Relaxed structures from a DFT study of the asymmetric 48.6° grain boundary (2 -5 0)/(-14 -1 8) (Σ87) in bcc Mo

They can include metastable forms and reference structures, such as a clean host or a free molecule. Learned potentials proposed many of the starting structures, and made any amorphous part.

A form of the boundary (Mo304), relaxed in r2SCAN:
304
Lattice="9.4523 0 0.0042 0 16.9674 -0.0132 2.53 -3.1611 30.1845" pbc="T T T"
Mo 2.361 10.962 0.156
Mo 5.512 10.962 0.159
Mo 8.662 10.963 0.153
Mo 0.786 15.942 0.442
Mo 3.939 15.936 0.443
Mo 7.084 15.938 0.437
Mo 2.364 3.96 0.727
Mo 5.513 3.962 0.724
Mo 8.67 3.962 0.717
Mo 0.792 8.924 1.028
Mo 3.943 8.92 1.026
Mo 7.092 8.92 1.027
Mo 2.357 13.883 1.331
Mo 5.512 13.883 1.323
Mo 8.658 13.884 1.319
Mo 0.789 1.913 1.593
Mo 3.93 1.906 1.599
Mo 7.085 1.913 1.587
Mo 2.367 6.876 1.913
Mo 5.52 6.887 1.899
Mo 8.666 6.882 1.91
Mo 0.79 11.839 2.205
Mo 3.939 11.838 2.205
Mo 7.092 11.834 2.213
Mo 8.659 -0.15 2.477
Mo 2.358 -0.146 2.48
Mo 5.501 -0.147 2.468
Mo 0.791 4.84 2.787
Mo 3.94 4.83 2.779
Mo 7.097 4.849 2.762
Mo 2.368 9.806 3.078
Mo 5.52 9.793 3.108
Mo 8.673 9.794 3.093
Mo 0.777 14.75 3.366
Mo 3.93 14.756 3.367
Mo 7.071 14.761 3.355
Mo 5.503 2.793 3.642
Mo 8.665 2.807 3.616
Mo 2.354 2.789 3.665
Mo 3.954 7.769 3.938
Mo 0.797 7.765 3.957
Mo 7.104 7.766 3.982
Mo 8.655 12.726 4.232
Mo 2.353 12.721 4.291
Mo 5.501 12.718 4.25
Mo 3.919 0.74 4.517
Mo 7.063 0.74 4.482
Mo 0.78 0.75 4.475
Mo 5.537 5.741 4.784
Mo 2.363 5.705 4.86
Mo 8.689 5.733 4.856
Mo 0.802 10.694 5.102
Mo 7.084 10.661 5.15
Mo 3.952 10.686 5.152
Mo 2.352 15.627 5.37
Mo 5.477 15.63 5.363
Mo 8.623 15.612 5.374
Mo 7.115 3.69 5.609
Mo 3.894 3.634 5.736
Mo 0.816 3.675 5.739
Mo 2.424 8.657 5.947
Mo 5.563 8.637 6.135
Mo 8.674 8.639 6.06
Mo 3.903 13.623 6.345
Mo 7.088 13.583 6.276
Mo 8.685 1.628 6.427
Mo 0.778 13.574 6.407
Mo 5.46 1.593 6.534
Mo 2.349 1.615 6.62
Mo 3.975 6.574 6.756
Mo 0.784 6.606 6.909
Mo 7.127 6.641 6.935
Mo 5.419 11.535 7.148
Mo 8.629 11.542 7.053
Mo 0.764 -0.556 7.197
Mo 6.916 -0.473 7.324
Mo 2.383 11.647 7.257
Mo 3.841 -0.478 7.388
Mo 5.51 4.506 7.5
Mo 8.784 4.628 7.773
Mo 0.99 9.581 7.888
Mo 2.476 4.492 8.133
Mo 4.114 9.548 8.169
Mo 7.199 2.543 8.34
Mo 5.611 14.502 8.274
Mo 0.807 2.483 8.638
Mo 2.476 7.414 8.652
Mo 8.873 14.408 8.731
Mo 7.384 9.335 8.882
Mo 8.536 0.246 8.984
Mo 3.875 2.24 8.982
Mo 6.93 12.156 8.974
Mo 5.228 7.054 9.084
Mo 2.134 14.121 9.258
Mo 1.813 -0.046 9.373
Mo 9.557 11.818 9.468
Mo 7.834 6.738 9.625
Mo 5.7 4.478 9.893
Mo 4.262 -0.528 9.964
Mo 2.616 11.404 10.018
Mo 9.78 8.952 10.111
Mo 6.195 1.665 10.341
Mo 8.306 4.074 10.382
Mo 0.953 6.313 10.386
Mo 4.604 13.664 10.4
Mo 6.795 -0.924 10.57
Mo 3.071 8.784 10.694
Mo 5.221 11.077 10.693
Mo 1.587 3.801 10.887
Mo 8.918 1.555 10.992
Mo 7.343 13.513 11.044
Mo 3.602 6.155 11.137
Mo 5.732 8.515 11.193
Mo 9.502 -1.175 11.258
Mo 2.123 1.272 11.478
Mo 7.843 10.833 11.48
Mo 9.979 13.217 11.607
Mo 4.132 3.541 11.685
Mo 6.256 5.908 11.888
Mo 2.597 15.511 11.919
Mo 8.328 8.184 11.99
Mo 4.686 0.887 12.208
Mo 10.452 10.559 12.177
Mo 3.1 12.884 12.321
Mo 6.787 3.243 12.452
Mo 8.899 5.558 12.518
Mo 5.222 15.204 12.607
Mo 1.519 7.89 12.707
Mo 3.636 10.24 12.813
Mo 7.334 0.573 12.908
Mo 5.738 12.574 13.038
Mo 9.433 2.957 13.081
Mo 2.054 5.276 13.19
Mo 7.85 14.92 13.27
Mo 4.146 7.618 13.364
Mo 9.956 0.295 13.537
Mo 6.25 9.954 13.5
Mo 2.583 2.654 13.735
Mo 8.361 12.297 13.713
Mo 4.673 4.994 13.92
Mo 6.775 7.328 14.049
Mo 10.468 14.64 13.953
Mo 3.111 0.013 14.194
Mo 8.877 9.664 14.221
Mo 5.206 2.36 14.43
Mo 1.524 12.01 14.383
Mo 7.318 4.703 14.612
Mo 3.627 14.352 14.611
Mo 9.409 7.034 14.745
Mo 5.731 -0.281 14.882
Mo 2.054 9.375 14.899
Mo 7.849 2.063 15.13
Mo 4.146 11.72 15.051
Mo 9.942 4.408 15.282
Mo 6.264 14.064 15.299
Mo 2.586 6.749 15.436
Mo 8.368 -0.569 15.57
Mo 4.677 9.08 15.569
Mo 10.471 1.772 15.798
Mo 6.789 11.422 15.751
Mo 3.118 4.119 15.96
Mo 8.885 13.77 15.987
Mo 5.22 6.455 16.132
Mo 1.527 -0.857 16.228
Mo 7.323 8.788 16.261
Mo 9.412 11.129 16.446
Mo 3.634 1.486 16.468
Mo 2.04 13.488 16.644
Mo 5.746 3.829 16.681
Mo 7.85 6.165 16.816
Mo 4.146 -1.137 16.911
Mo 9.941 8.507 16.991
Mo 6.258 1.209 17.143
Mo 2.563 10.826 17.1
Mo 4.662 13.21 17.273
Mo 8.359 3.543 17.368
Mo 10.476 5.893 17.474
Mo 6.774 -1.421 17.574
Mo 3.097 8.225 17.663
Mo 5.209 10.539 17.729
Mo 8.896 0.899 17.859
Mo 1.544 3.223 18.004
Mo 7.31 12.895 17.973
Mo 3.668 5.599 18.191
Mo 9.399 -1.728 18.262
Mo 5.74 7.875 18.293
Mo 7.863 10.242 18.496
Mo 2.017 0.565 18.574
Mo 4.153 2.95 18.701
Mo 9.872 12.511 18.703
Mo 2.493 14.958 18.923
Mo 6.264 5.268 18.988
Mo 8.393 7.628 19.044
Mo 4.652 0.27 19.137
Mo 3.078 12.227 19.189
Mo 10.409 9.982 19.294
Mo 6.775 2.706 19.488
Mo 8.924 4.999 19.487
Mo 5.201 14.707 19.611
Mo 7.392 0.119 19.781
Mo 11.043 7.47 19.794
Mo 3.689 9.709 19.799
Mo 5.801 12.118 19.84
Mo 2.216 4.831 20.069
Mo 9.379 2.379 20.163
Mo 7.734 14.311 20.217
Mo 6.296 9.305 20.287
Mo 4.162 7.045 20.556
Mo 2.438 1.965 20.713
Mo 10.183 13.829 20.808
Mo 9.862 -0.338 20.923
Mo 6.768 6.729 21.097
Mo 5.066 1.626 21.206
Mo 8.12 11.543 21.199
Mo 3.46 13.537 21.197
Mo 4.612 4.448 21.299
Mo 3.123 -0.625 21.45
Mo 9.519 6.369 21.529
Mo 11.189 11.3 21.543
Mo 4.796 11.24 21.841
Mo 6.384 -0.719 21.907
Mo 7.882 4.235 22.012
Mo 9.52 9.29 22.048
Mo 11.005 4.202 22.293
Mo 3.212 9.155 22.408
Mo 6.486 9.277 22.681
Mo 8.155 14.261 22.793
Mo 9.613 2.136 22.924
Mo 5.08 14.256 22.857
Mo 6.577 2.248 23.033
Mo 11.232 14.339 22.984
Mo 3.366 2.241 23.128
Mo 4.868 7.142 23.246
Mo 11.212 7.177 23.272
Mo 8.021 7.209 23.425
Mo 6.535 12.19 23.647
Mo 9.647 12.168 23.561
Mo 8.093 0.16 23.836
Mo 11.218 0.209 23.774
Mo 3.311 12.154 23.754
Mo 4.907 0.2 23.905
Mo 6.433 5.146 24.046
Mo 3.322 5.144 24.121
Mo 9.572 5.126 24.233
Mo 8.101 10.149 24.445
Mo 11.179 10.108 24.442
Mo 4.881 10.093 24.572
Mo 3.372 -1.829 24.807
Mo 6.519 -1.848 24.818
Mo 9.644 -1.844 24.811
Mo 4.911 3.122 25.031
Mo 8.043 3.097 25.029
Mo 11.194 3.089 25.079
Mo 3.307 8.049 25.325
Mo 9.633 8.078 25.321
Mo 6.458 8.042 25.397
Mo 4.933 13.043 25.699
Mo 8.077 13.042 25.664
Mo 11.215 13.033 25.706
Mo 3.34 1.057 25.949
Mo 6.495 1.065 25.931
Mo 9.642 1.061 25.89
Mo 4.892 6.016 26.199
Mo 8.042 6.014 26.242
Mo 11.198 6.018 26.224
Mo 6.492 10.99 26.539
Mo 9.641 10.994 26.516
Mo 3.33 10.976 26.565
Mo 4.924 -0.978 26.826
Mo 8.066 -0.973 26.813
Mo 11.219 -0.967 26.815
Mo 3.323 3.989 27.088
Mo 6.476 3.989 27.073
Mo 9.627 3.977 27.103
Mo 4.899 8.934 27.419
Mo 11.205 8.943 27.393
Mo 8.056 8.953 27.402
Mo 3.337 13.933 27.704
Mo 6.495 13.93 27.713
Mo 9.637 13.929 27.701
Mo 4.904 1.949 27.968
Mo 8.057 1.945 27.976
Mo 11.206 1.944 27.975
Mo 3.33 6.901 28.271
Mo 6.476 6.896 28.282
Mo 9.628 6.907 28.268
Mo 4.911 11.87 28.594
Mo 8.065 11.877 28.582
Mo 11.207 11.869 28.588
Mo 3.338 -0.101 28.862
Mo 6.484 -0.1 28.858
Mo 9.639 -0.1 28.85
Mo 4.904 4.862 29.154
Mo 8.053 4.863 29.155
Mo 11.204 4.859 29.153
Mo 3.325 9.821 29.464
Mo 6.482 9.82 29.456
Mo 9.632 9.823 29.454
Mo 4.912 -2.155 29.744
Mo 8.057 -2.153 29.738
Mo 11.209 -2.159 29.738
Mo 3.333 2.82 30.028
Mo 6.483 2.821 30.022
Mo 9.635 2.821 30.025
